Relaxed structures: amorphous C78H16Si6 at 2.163 g/cm³

A learned potential made each cell by melting and quenching, and DFT then relaxed it at 0 K.

A cell of the glass, at a fixed density (C88H18Si7), relaxed in r2SCAN+rVV10:
113
Lattice="9.9203 0 0 0 9.9203 0 0 0 9.9203" pbc="T T T"
C 4.101 3.922 0.065
H 2.572 9.535 0.219
C 0.532 9.448 0.303
C 0.354 3.392 0.381
C 5.925 9.149 0.387
C 9.051 9.684 0.58
Si 6.422 2.827 0.657
C 1.468 6.266 0.73
C 1.8 3.454 0.784
C 9.321 4.506 0.858
C 1.739 9.687 0.899
C 4.684 3.447 1.243
C 0.213 5.734 1.27
H 7.29 6.858 1.321
C 3.749 7.126 1.275
Si 5.272 0.587 1.557
C 2.528 6.513 1.63
Si 6.71 8.128 1.835
C 8.382 9.407 1.861
C 2.145 0.325 2.124
C 7.656 3.117 2.096
C 2.35 3.34 2.068
C 8.5 4.206 2.079
C 3.766 3.091 2.245
C 3.571 0.685 2.296
C 4.734 7.415 2.34
C 9.59 6.241 2.408
H 1.691 3.175 2.915
C 0.159 7.528 2.939
Si 7.24 0.67 2.954
C 8.653 5.291 3.01
C 2.278 6.269 3.007
C 9.263 8.79 2.99
C 3.863 1.917 3.153
C 1.362 0.475 3.338
C 7.331 2.489 3.315
Si 3.954 8.927 3.263
C 4.569 6.5 3.453
C 1.392 7.365 3.467
C 3.377 5.801 3.739
C 0.088 9.875 3.699
Si 7.721 8.313 4.028
C 2.377 8.255 4.077
C 7.918 5.485 4.162
C 2.013 1.139 4.404
C 3.266 1.83 4.41
C 7.022 3.09 4.51
C 6.865 4.558 4.587
H 6.166 7.227 4.638
C 5.362 6.523 4.705
C 4.741 9.331 4.838
C 7.837 0.071 4.866
C 9.321 0.3 4.898
C 3.312 4.991 4.9
C 8.028 6.743 4.941
C 5.688 5.112 4.999
H 5.661 9.834 5.019
H 2.334 4.694 5.245
H 0.484 6.997 5.341
C 4.477 4.474 5.416
C 2.688 8.263 5.397
H 4.752 6.881 5.534
C 1.357 1.344 5.594
C 6.666 2.31 5.647
C 7.058 0.901 5.831
H 1.668 3.309 5.847
C 3.976 8.821 5.822
C 3.501 2.24 5.865
C 0.122 0.863 5.978
H 9 4.776 5.997
H 3.848 1.305 6.334
C 2.055 2.385 6.314
C 8.225 6.758 6.276
C 0.941 6.9 6.311
C 4.447 3.355 6.399
C 2.096 7.582 6.492
C 5.83 2.733 6.7
C 8.913 5.502 6.812
C 6.521 0.534 7.025
C 0.334 6.031 7.216
C 4.13 8.461 7.209
C 9.747 0.931 7.41
Si 8.09 8.236 7.522
H 8.426 4.997 7.64
C 2.997 7.709 7.61
C 1.712 2.549 7.712
C 3.852 3.827 7.705
H 6.353 5.207 7.677
C 6.016 1.706 7.751
C 6.497 9.262 7.868
C 8.931 9.912 7.996
C 5.163 8.675 8.11
C 0.548 1.972 8.199
C 2.642 3.429 8.303
C 0.788 5.796 8.463
C 6.049 4.7 8.593
C 4.743 4.257 8.724
H 8.36 7.482 8.764
C 2.879 7.204 8.905
H 0.236 5.03 8.964
C 6.305 1.516 9.096
H 8.726 2.603 9.174
H 0.671 9.111 9.197
C 6.816 0.021 9.273
C 9.807 2.589 9.319
C 1.735 6.434 9.299
C 8.335 0.021 9.355
H 8.368 5.923 9.379
C 4.956 8.409 9.462
C 6.996 4.348 9.605
C 2.748 3.639 9.708
C 8.195 4.947 9.82
C 3.88 7.583 9.864

A cell of the glass, at a fixed density (C88H18Si7), relaxed in r2SCAN+rVV10:
113
Lattice="9.9203 0 0 0 9.9203 0 0 0 9.9203" pbc="T T T"
C 0.21 5.269 0.012
H 6.333 8.519 0.104
H 7.212 1.467 0.238
Si 3.374 2.892 0.237
C 6.722 4.598 0.248
C 3.588 7.072 0.185
C 9.129 4.449 0.841
H 0.85 8.898 0.809
C 1.729 3.484 0.857
C 0.212 9.79 0.868
C 7.928 7.342 1.167
C 4.257 9.612 1.203
C 4.832 2.2 1.411
Si 0.037 2.664 1.412
C 6.107 5.316 1.365
C 3.438 7.337 1.593
H 1.948 4.137 1.717
C 6.697 6.609 1.772
C 0.418 0.845 1.961
C 3.554 8.66 1.979
Si 8.582 9.096 2.042
C 4.729 0.807 2.067
C 5.075 4.719 2.125
C 8.802 5.107 2.089
C 8.177 6.385 2.25
C 5.148 3.254 2.33
H 6.113 7.173 2.5
C 3.104 6.384 2.669
C 3.951 5.252 2.954
Si 6.358 0.317 3.189
C 3.159 9.267 3.218
C 0.855 0.558 3.253
C 3.86 0.664 3.308
C 9.689 3.294 3.339
C 9.168 4.589 3.298
C 9.612 7.982 3.268
C 1.907 6.678 3.449
C 1.054 7.926 3.376
C 8.623 6.899 3.589
H 3.335 1.516 3.729
C 5.438 2.908 3.734
C 1.72 9.257 3.677
C 6.459 2.006 4.091
C 3.64 4.483 4.126
H 7.807 7.417 4.108
C 0.473 1.291 4.442
C 8.986 5.631 4.364
C 1.567 5.771 4.442
C 0.048 2.628 4.556
Si 4.472 9.145 4.612
C 4.518 3.452 4.689
C 2.537 4.882 4.86
H 8.129 5.434 5.016
C 0.286 5.717 5.244
H 6.369 7.569 5.152
C 1.811 9.534 5.2
H 5.2 5.59 5.291
H 9.632 9.528 5.407
C 6.761 2.17 5.532
H 7.721 3.993 5.485
C 0.537 0.327 5.618
C 5.388 7.71 5.605
C 4.735 6.402 5.837
H 0.178 6.633 5.849
C 3.006 9.479 5.805
C 4.192 2.817 5.961
C 0.074 3.218 5.967
C 7.263 3.273 6.146
C 0.382 4.559 6.216
C 2.732 4.809 6.329
C 6.047 1.243 6.405
C 3.608 6.108 6.532
H 5.549 8.259 6.535
C 4.739 1.657 6.641
C 3.192 3.471 6.717
H 7.715 9.863 6.762
H 1.006 8.497 6.908
C 0.269 0.869 7.011
C 6.716 0.22 7.08
C 9.865 2.238 7.107
C 1.448 5.013 7.219
C 3.344 9.523 7.209
C 2.795 7.016 7.3
C 7.22 3.712 7.548
C 1.589 6.462 7.651
H 8.163 7.741 7.69
C 3.993 0.908 7.792
C 2.565 3.039 7.856
C 3.327 8.299 7.868
C 0.529 8.52 7.877
C 6.171 9.605 8.238
C 0.161 9.884 8.157
C 1.694 4.084 8.348
C 9.322 2.664 8.371
C 0.601 7.219 8.391
C 8.256 3.687 8.489
C 2.988 1.829 8.586
C 7.81 7.81 8.713
C 5 0.412 8.837
Si 5.767 3.944 8.758
H 2.133 1.234 8.92
C 6.736 8.625 9.027
C 3.723 8.23 9.24
C 4.08 4.57 9.393
C 9.749 6.509 9.405
C 9.882 0.548 9.455
C 9.555 1.899 9.549
C 1.29 4.363 9.624
C 3.742 5.778 9.63
Si 5.86 1.863 9.712
C 8.462 7.134 9.723
C 8.008 4.284 9.841
C 4.297 9.413 9.779

A cell of the glass, at a fixed density (C87H18Si6), relaxed in r2SCAN+rVV10:
111
Lattice="9.815 0 0 0 9.815 0 0 0 9.815" pbc="T T T"
C 9.158 4.764 0.223
C 1.857 5.006 0.244
Si 0.758 7.456 0.208
C 4.313 5.464 0.272
C 2.986 6.03 0.314
C 2.618 7.348 0.25
Si 1.51 0.655 0.441
H 6.115 1.789 0.49
C 5.465 0.929 0.586
Si 9.349 2.915 0.647
C 2.105 3.569 0.695
C 0.411 5.684 0.74
H 5.534 7.157 0.947
C 5.827 9.656 1.439
C 4.712 4.91 1.522
C 2.95 3.199 1.719
C 6.188 6.785 1.725
H 4.976 9.015 1.662
C 8.455 9.572 1.845
C 7.004 9.114 1.947
C 6.009 5.385 2.034
C 2.219 0.785 2.204
C 4.034 3.967 2.221
C 9.141 2.189 2.347
C 2.997 1.927 2.436
C 0.106 6.116 2.384
C 6.906 7.715 2.377
Si 9.667 8.13 2.452
C 6.838 4.563 2.738
C 8.965 0.878 2.784
H 6.588 2.389 2.921
C 9.591 3.354 3.043
C 1.637 8.344 2.963
Si 8.646 4.916 3.08
C 2.451 9.491 3.067
H 7.511 7.384 3.212
C 4.006 1.988 3.422
C 4.677 3.331 3.414
C 6.251 3.312 3.414
C 1.211 5.979 3.393
H 2.576 4.437 3.621
C 1.948 7.15 3.667
C 0.793 3.425 3.977
C 3.534 9.526 4.032
C 9.272 0.43 4.131
C 1.628 4.707 4.125
C 4.329 0.893 4.23
H 4.416 3.904 4.316
C 9.059 8.808 4.348
H 8.001 8.54 4.42
H 7.734 6.205 4.712
C 2.959 7.215 4.685
C 3.757 8.385 4.845
C 1 2.378 4.869
C 6.593 3.24 4.903
C 8.337 5.294 4.895
C 0.134 1.206 5.132
H 9.605 8.421 5.211
C 5.331 0.967 5.278
C 7.321 4.307 5.554
C 2.007 5.044 5.588
C 3.069 6.161 5.598
C 6.066 2.162 5.688
C 4.745 8.447 5.87
C 1.66 2.664 6.036
H 3.565 3.603 6.012
C 9.307 5.741 5.993
C 5.51 9.625 6.096
C 2.536 3.79 6.346
C 0.796 5.556 6.343
H 7.687 7 6.349
C 0.197 0.98 6.526
C 4.051 6.228 6.565
C 4.922 7.329 6.727
C 7.107 4.463 6.901
H 9.469 0.199 7.038
C 8.424 6.48 6.965
C 1.066 1.973 7.127
C 6.442 2.16 7.082
C 6.483 9.617 7.152
H 4.139 5.417 7.255
C 6.948 1.016 7.697
C 1.135 5.886 7.74
C 5.971 7.361 7.708
H 1.245 7.998 7.652
C 6.498 3.454 7.764
C 7.621 5.52 7.817
C 6.831 8.441 7.835
C 2.513 3.763 7.912
C 9.015 7.443 7.888
H 3.118 1.425 8.021
C 0.627 7.247 8.178
C 1.508 2.645 8.309
C 3.945 3.265 8.5
C 5.181 4.018 8.503
C 1.821 4.986 8.507
C 6.387 6.215 8.549
C 8.188 8.312 8.52
C 3.909 1.877 8.61
C 7.586 3.456 8.773
C 7.806 1.065 8.868
C 8.259 4.717 8.975
C 5.31 5.276 9.001
C 8.127 2.329 9.293
H 6.851 6.656 9.435
C 4.313 0.917 9.594
H 4.547 8.131 9.55
C 3.228 9.727 9.715
C 1.316 2.529 9.768
C 3.515 8.398 9.778
Si 8.864 9.589 9.751

A cell of the glass, at a fixed density (C88H18Si7), relaxed in r2SCAN+rVV10:
113
Lattice="9.9203 0 0 0 9.9203 0 0 0 9.9203" pbc="T T T"
C 3.773 4.686 0.045
C 9.229 7.301 0.012
C 3.556 1.518 0.199
C 8.957 3.783 0.272
C 1.484 4.08 0.259
C 5.004 1.877 0.39
C 5.822 5.59 0.447
C 7.019 6.408 0.426
Si 3.353 9.534 0.614
C 1.669 8.731 0.674
H 2.9 2.008 0.936
C 6.995 2.84 1.238
C 9.315 8.018 1.22
C 3.859 4.925 1.452
C 5.753 2.171 1.554
C 9.021 3.964 1.616
C 7.09 7.179 1.631
C 0.61 8.76 1.569
C 1.495 4.475 1.666
C 5.141 5.46 1.713
H 4.207 9.439 1.801
C 8.193 7.894 2.041
C 7.805 3.45 2.192
C 2.722 4.935 2.254
C 0.283 4.265 2.375
Si 5.691 6.834 2.741
C 0.533 9.566 2.791
C 0.966 0.993 3.04
C 5.566 1.766 2.979
Si 3.595 7.706 3.365
C 7.751 3.005 3.484
C 8.428 8.106 3.477
C 4.623 0.758 3.592
C 2.951 5.487 3.616
C 6.781 2.001 3.737
Si 2.616 0.277 3.775
C 9.707 1.629 3.754
C 0.114 4.134 3.793
H 8.948 7.171 3.77
C 9.373 9.244 3.757
C 8.784 0.663 3.974
H 2.504 2.855 4.02
H 1.274 6.767 3.993
C 9.117 3.004 4.211
C 7.405 0.828 4.255
C 5.279 9.644 4.29
C 6.679 9.617 4.399
C 3.776 4.495 4.461
C 1.785 5.915 4.474
C 6.081 7.368 4.564
C 7.359 8.298 4.565
C 3.302 3.22 4.667
C 0.746 4.877 4.761
C 4.787 8.304 4.753
H 0.463 7.917 5.14
C 9.792 8.833 5.259
C 1.842 0.564 5.568
H 6.217 3.509 5.582
C 8.903 2.955 5.745
H 7.061 5.845 5.695
C 6.122 6.411 5.711
C 8.391 8.468 5.745
C 3.539 2.467 5.901
Si 4.708 5.184 5.877
H 8 2.392 5.977
C 0.228 4.974 6.095
C 0.691 9.815 6.084
H 9.734 2.38 6.164
Si 2.492 6.411 6.23
C 2.498 1.551 6.395
C 8.957 4.276 6.432
Si 4.18 8.018 6.508
C 5.73 3.714 6.554
C 4.583 2.765 6.805
C 0.835 5.889 6.973
C 5.866 7.238 6.981
C 7.963 8.831 6.966
H 6.542 1.336 7.215
C 6.596 8.519 7.327
C 0.133 0.28 7.363
C 8.09 4.709 7.439
C 6.818 3.879 7.634
C 8.713 9.817 7.724
C 2.171 1.611 7.798
H 3.763 0.14 7.862
H 5.879 6.623 7.879
C 4.374 9.188 7.946
C 5.828 9.476 7.902
C 4.464 2.272 8.09
C 0.059 6.249 8.073
C 6.472 0.864 8.216
C 0.812 1.248 8.179
H 2.49 4.192 8.308
H 5.073 5.149 8.31
C 8.597 5.777 8.276
H 0.319 3.93 8.471
H 3.047 6.519 8.459
C 7.95 0.725 8.564
C 3.266 1.889 8.675
C 6.713 3.159 8.767
C 5.663 2.064 8.934
C 2.877 7.463 8.965
C 0.045 1.994 9.124
C 0.42 7.135 9.125
C 4.006 8.384 9.224
C 8.585 1.74 9.268
C 2.57 4.305 9.383
C 4.961 5.096 9.372
C 0.291 3.493 9.475
C 8.128 6.471 9.476
C 1.643 7.768 9.486
H 4.901 7.855 9.566
C 7.751 2.943 9.829

A cell of the glass, at a fixed density (C88H18Si7), relaxed in r2SCAN+rVV10:
113
Lattice="9.9203 0 0 0 9.9203 0 0 0 9.9203" pbc="T T T"
C 8.644 2.976 0.041
H 2.521 1.594 0.052
C 7.175 5.054 0.116
C 7.027 8.865 0.059
H 4.892 1.316 0.266
C 8.357 4.441 0.386
C 7.015 6.48 0.5
C 0.623 5.53 0.641
Si 4.949 6.725 0.552
C 4.386 8.676 0.741
C 2.456 7.181 0.841
C 0.43 0.398 1.008
C 9.298 5.226 1.135
C 8.28 2.021 1.19
H 3.151 4.341 1.227
C 3.065 8.351 1.347
C 1.417 6.396 1.406
C 6.626 8.901 1.444
C 9.245 1.028 1.59
H 1.894 2.619 1.743
C 6.071 3.087 1.71
C 5.284 9.409 1.735
C 7.65 6.789 1.84
H 0.678 8.429 1.882
C 7.111 2.109 1.978
Si 4.183 5.079 1.978
C 1.054 9.431 2.118
C 8.77 6.047 2.228
C 2.542 9.348 2.233
C 7.183 8.006 2.369
C 5.563 4.007 2.629
H 1.542 4.134 2.591
C 1.524 3.054 2.67
C 4.807 0.159 2.832
H 0.474 2.781 2.787
C 1.122 6.353 2.822
C 3.358 0.28 2.997
C 9.227 0.726 2.978
C 6.986 1.333 3.231
C 9.719 6.251 3.313
H 7.181 8.229 3.433
C 0.37 9.831 3.358
C 3.571 5.958 3.467
C 6.281 4.538 3.721
C 2.247 6.379 3.693
C 5.855 0.675 3.773
C 2.301 2.62 3.85
C 8.217 1.041 3.866
H 7.274 4.138 3.944
C 2.985 1.315 4.006
C 5.933 5.72 4.388
C 4.56 6.231 4.433
C 0.678 9.614 4.669
C 9.456 6.181 4.783
C 2.417 3.333 4.996
C 1.931 6.677 4.996
H 1.594 9.126 4.972
C 5.988 0.208 5.119
C 8.379 0.616 5.195
H 2.032 4.325 5.178
C 6.909 6.376 5.2
C 3.387 1.264 5.311
H 5.754 2.169 5.357
C 8.292 6.001 5.503
C 4.198 7.096 5.514
C 9.766 0.318 5.65
C 0.697 6.427 5.608
C 4.915 9.383 5.814
C 7.197 0.291 5.853
C 2.864 7.153 5.896
C 6.548 7.527 5.892
C 5.205 8.028 5.872
C 3.136 2.537 6.044
C 3.697 0.133 6.139
C 5.666 2.798 6.211
H 7.793 3.092 6.248
C 4.426 3.185 6.607
C 0.324 0.797 6.842
C 6.9 3.265 6.855
C 0.922 6.577 7.003
C 7.202 8.118 7.047
C 2.238 2.29 7.249
C 2.202 7.186 7.168
C 7.275 9.569 7.187
C 2.892 9.866 7.253
H 9.535 1.445 7.365
C 6.763 4.637 7.354
Si 8.248 5.77 7.384
C 1.667 0.877 7.528
C 4.323 4.269 7.55
H 8.311 9.71 7.551
C 5.497 5.099 7.658
C 2.056 3.378 8.038
H 5.379 6.114 8.031
C 3.017 4.478 8.124
C 0.107 6.082 8.148
C 7.516 7.283 8.088
C 2.861 7.643 8.348
C 3.323 8.949 8.355
H 4.391 1.42 8.47
Si 7.201 2.509 8.692
Si 6.608 0.321 8.818
H 9.784 6.943 8.789
C 0.917 3.681 8.887
C 2.475 5.424 8.951
C 4.804 0.773 9.242
C 0.991 5.162 9.159
C 0.086 2.72 9.371
C 4.14 9.421 9.387
Si 1.187 1.196 9.457
C 3.036 6.696 9.454
C 7.352 7.606 9.459
Si 5.752 3.789 9.899

A cell of the glass, at a fixed density (C88H18Si7), relaxed in r2SCAN+rVV10:
113
Lattice="9.9203 0 0 0 9.9203 0 0 0 9.9203" pbc="T T T"
H 2.217 2.498 0.149
C 6.051 9.669 0.125
H 1.247 6.679 0.265
C 6.668 7.062 0.363
C 0.656 3.885 0.743
C 3.46 7.376 0.686
C 9.222 0.734 0.9
C 4.443 6.306 0.87
H 8.141 0.786 0.959
Si 0.47 5.699 1.038
C 1.888 3.004 1.06
H 6.414 1.906 1.179
Si 7.272 4.05 1.248
H 2.734 3.65 1.327
Si 8.141 6.228 1.332
C 2.215 9.434 1.29
C 5.7 6.791 1.523
H 7.797 8.949 1.45
C 5.682 9.905 1.469
C 2.885 8.246 1.715
C 0.006 0.196 1.937
C 5.875 1.313 1.914
C 1.759 1.997 2.238
H 5.489 9.113 2.177
C 1.443 0.456 2.267
C 8.199 8.574 2.373
C 6.207 7.03 2.776
C 9.322 9.202 2.817
C 0.744 5.621 2.888
C 7.681 7.328 2.869
H 9.467 2.502 2.955
C 5.828 2.03 3.063
C 2.822 7.864 3.138
C 6.759 3.197 3.24
C 2.08 5.346 3.34
C 1.849 2.517 3.481
H 8.802 4.744 3.462
C 3.086 6.389 3.467
C 2.396 3.992 3.639
C 4.781 4.667 3.745
C 1.448 0.008 3.823
C 3.742 3.733 3.777
C 4.356 6.014 3.836
C 9.085 2.258 3.94
C 6.169 4.381 3.872
C 9.648 5.308 3.866
C 0.14 9.102 4.044
C 5.514 6.874 4.104
C 7.758 2.5 4.186
C 2.426 8.741 4.152
C 5.147 1.874 4.331
Si 8.573 6.836 4.421
C 4.009 2.59 4.535
C 1.494 1.459 4.608
H 5.298 7.847 4.552
H 0.116 4.792 4.751
C 0.052 1.826 4.957
Si 6.774 5.585 5.111
C 9.592 8.275 5.051
H 3.257 0.609 5.237
C 7.201 2.079 5.469
C 5.816 1.905 5.564
C 2.626 8.297 5.57
C 2.57 1.272 5.749
H 4.528 9.343 5.88
C 3.485 2.489 5.974
C 9.459 1.839 6.242
C 0.248 7.85 6.304
C 1.644 7.73 6.422
C 3.826 8.704 6.425
C 8.093 1.934 6.527
C 4.827 2.167 6.691
C 2.979 3.67 6.788
H 4.404 7.869 6.835
H 7.035 9.722 6.767
C 1.674 4.151 7.034
C 2.317 0.654 7.074
C 1.374 5.54 7.125
H 8.724 9.557 7.074
Si 7.505 4.495 7.24
C 2.211 6.655 7.244
C 9.334 7.035 7.2
H 4.718 1.296 7.342
C 0.5 3.5 7.364
C 9.918 5.746 7.368
C 0.268 2.045 7.521
C 3.079 9.469 7.517
C 5.09 3.378 7.566
C 3.996 4.225 7.602
C 7.776 9.752 7.584
C 9.359 4.424 7.704
C 1.375 1.153 7.913
C 7.853 1.386 7.95
C 8.076 7.286 7.874
C 7.364 6.071 8.179
C 3.231 6.561 8.267
C 6.259 3.465 8.432
C 7.508 8.51 8.407
C 9.15 1.875 8.639
C 3.867 5.33 8.582
C 6.661 1.934 8.668
C 2.868 8.968 8.834
C 1.204 0.706 9.231
C 3.251 7.655 9.224
C 5.853 1.078 9.334
C 6.686 5.916 9.335
Si 9.122 3.534 9.644
C 6.687 8.442 9.552
C 9.832 1.073 9.652
H 4.922 1.528 9.687
C 6.001 4.581 9.688
C 4.63 5.297 9.784
C 2.132 9.722 9.821
